Relaxed surfaces of VNbS6 (Pm)

Miller indices refer to the conventional cell with roughly a = 4.9 Å, b = 6.7 Å, c = 9.0 Å, beta = 97.3°. A slab's termination, or an adsorbate's site, needn't be the most stable one. Unless it was free, the lattice is the bulk crystal's, which may come from another functional.

A (001) slab (8 Nb, 48 S and 8 V atoms), relaxed in r2SCAN+rVV10 with the first 24 atoms held:
64
Lattice="6.7321 0 0 0 9.8626 0 0 0 29.7035" pbc="T T F"
V 3.366 4.261 11.824
V 3.366 9.192 11.824
V 0 4.253 11.92
V 0 9.185 11.92
S 1.72 3.247 13.341
S 5.012 3.247 13.341
S 1.72 8.178 13.341
S 5.012 8.178 13.341
S 1.713 0.31 13.379
S 5.02 0.31 13.379
S 1.713 5.242 13.379
S 5.02 5.242 13.379
S 0 1.962 16.325
S 0 6.893 16.325
S 0 3.975 16.435
S 0 8.906 16.435
S 3.366 1.902 16.615
S 3.366 3.915 16.616
S 3.366 6.833 16.615
S 3.366 8.846 16.616
Nb 1.515 2.91 18.107
Nb 5.217 2.91 18.107
Nb 1.515 7.841 18.107
Nb 5.217 7.841 18.107
S 0 0.832 7.397
S 0 5.763 7.397
S 0 2.845 7.482
S 0 7.776 7.482
S 3.366 0.765 7.707
S 3.366 2.777 7.66
S 3.366 5.696 7.707
S 3.366 7.708 7.66
Nb 1.514 1.791 9.171
Nb 5.219 1.791 9.171
Nb 1.514 6.723 9.171
Nb 5.219 6.723 9.171
S 1.617 4.256 10.12
S 5.115 4.256 10.12
S 1.617 9.187 10.12
S 5.115 9.187 10.12
S 3.366 1.792 10.918
S 3.366 6.723 10.918
S 0 1.787 11.098
S 0 6.719 11.098
S 1.619 0.443 19.056
S 5.114 0.443 19.056
S 1.619 5.374 19.056
S 5.114 5.374 19.056
S 3.366 2.91 19.856
S 3.366 7.841 19.856
S 0 2.907 20.032
S 0 7.838 20.032
V 3.366 0.444 20.763
V 3.366 5.375 20.763
V 0 0.44 20.854
V 0 5.372 20.854
S 1.711 1.439 22.298
S 5.021 1.439 22.298
S 1.711 4.374 22.299
S 5.021 4.374 22.299
S 1.711 6.371 22.298
S 5.021 6.371 22.298
S 1.711 9.306 22.299
S 5.021 9.306 22.299

A (10-2) slab (8 Nb, 48 S and 8 V atoms, net moment 0.7 μB), relaxed in r2SCAN+rVV10 with the first 24 atoms held:
64
Lattice="6.7321 0 0 0 12.5013 0 0 0 29.1612" pbc="T T F"
S 0 0.946 12.43
S 3.366 0.775 12.514
Nb 1.515 11.507 12.838
Nb 5.217 11.507 12.838
V 3.366 7.891 12.934
V 0 7.817 12.996
S 1.72 6.098 13.271
S 5.012 6.098 13.271
S 3.366 10.258 14.059
S 0 10.128 14.183
S 0 3.066 14.439
S 3.366 2.816 14.599
S 1.713 7.466 14.722
S 5.02 7.466 14.722
S 1.617 0.055 15.262
S 5.115 0.055 15.262
S 3.366 4.224 16.038
S 0 4.395 15.954
Nb 1.515 2.455 16.363
Nb 5.217 2.455 16.363
V 0 11.266 16.52
V 3.366 11.34 16.458
S 1.72 9.547 16.795
S 5.012 9.547 16.795
S 0 8.329 7.47
S 3.366 8.299 7.483
S 1.669 5.683 8.286
S 5.063 5.683 8.286
S 0 9.861 8.811
S 3.366 9.859 8.793
Nb 1.67 8.02 9.33
Nb 5.062 8.02 9.33
S 1.671 2.817 9.4
S 5.061 2.817 9.4
V 0 4.606 9.57
V 3.366 4.574 9.629
S 0 6.772 10.697
S 3.366 6.809 10.7
S 0 12.11 10.915
S 3.366 11.859 11.081
S 1.656 3.775 11.194
S 5.076 3.775 11.194
S 1.634 9.126 11.738
S 5.098 9.126 11.738
S 3.366 1.187 17.584
S 0 1.083 17.725
S 0 6.376 18.054
S 1.712 10.919 18.246
S 5.02 10.919 18.246
S 3.366 6.667 18.443
S 1.651 3.478 18.748
S 5.081 3.478 18.748
S 0 7.701 19.582
Nb 1.472 5.683 19.94
Nb 5.26 5.683 19.94
V 0 2.256 20.03
V 3.366 2.266 20.003
S 3.366 7.455 20.33
S 1.69 0.512 20.435
S 5.042 0.512 20.435
S 3.366 4.493 21.116
S 0 4.683 21.57
S 1.676 2.004 21.77
S 5.056 2.004 21.77

A (100) slab (8 Nb, 48 S and 8 V atoms, net moment 0.7 μB), relaxed in r2SCAN+rVV10 with the first 32 atoms held:
64
Lattice="6.7321 0 0 0 9.0046 0 0 0 33.1751" pbc="T T F"
S 1.713 6.105 12.283
S 5.02 6.105 12.283
S 1.617 2.747 12.855
S 5.115 2.747 12.855
V 3.366 4.441 13.063
V 0 4.535 13.082
S 0 8.98 13.92
S 3.366 0.148 14.002
S 1.72 5.82 14.257
S 5.012 5.82 14.257
Nb 1.515 1.503 15.184
Nb 5.217 1.503 15.184
S 3.366 3.236 15.403
S 0 3.414 15.428
S 0 8.621 15.903
S 3.366 8.902 15.999
S 1.713 5.493 17.176
S 5.02 5.493 17.176
S 1.617 2.135 17.748
S 5.115 2.135 17.748
V 3.366 3.828 17.956
V 0 3.923 17.975
S 0 8.367 18.813
S 3.366 8.54 18.895
S 1.72 5.207 19.15
S 5.012 5.207 19.15
Nb 1.515 0.89 20.078
Nb 5.217 0.89 20.078
S 3.366 2.623 20.296
S 0 2.801 20.321
S 0 8.008 20.796
S 3.366 8.289 20.892
S 1.666 6.352 7.179
S 5.066 6.352 7.179
S 1.675 3.399 8.022
S 5.057 3.399 8.022
V 0 5.022 8.392
V 3.366 5.098 8.423
S 0 0.837 8.946
S 3.366 0.826 8.976
S 1.649 6.669 9.188
S 5.083 6.669 9.188
Nb 1.667 2.176 10.266
Nb 5.065 2.176 10.266
S 0 3.998 10.608
S 3.366 3.968 10.632
S 0 0.373 10.923
S 3.366 0.401 10.965
S 1.693 4.913 22.158
S 5.039 4.913 22.158
S 1.648 1.521 22.59
S 5.084 1.521 22.59
V 3.366 3.245 22.863
V 0 3.27 22.876
S 0 7.859 23.718
S 1.675 4.51 24.118
S 5.057 4.51 24.118
S 3.366 7.806 24.269
Nb 1.469 0.487 24.865
Nb 5.263 0.487 24.865
S 3.366 2.146 25.091
S 0 2.258 25.586
S 0 7.622 25.724
S 3.366 8.321 26.247
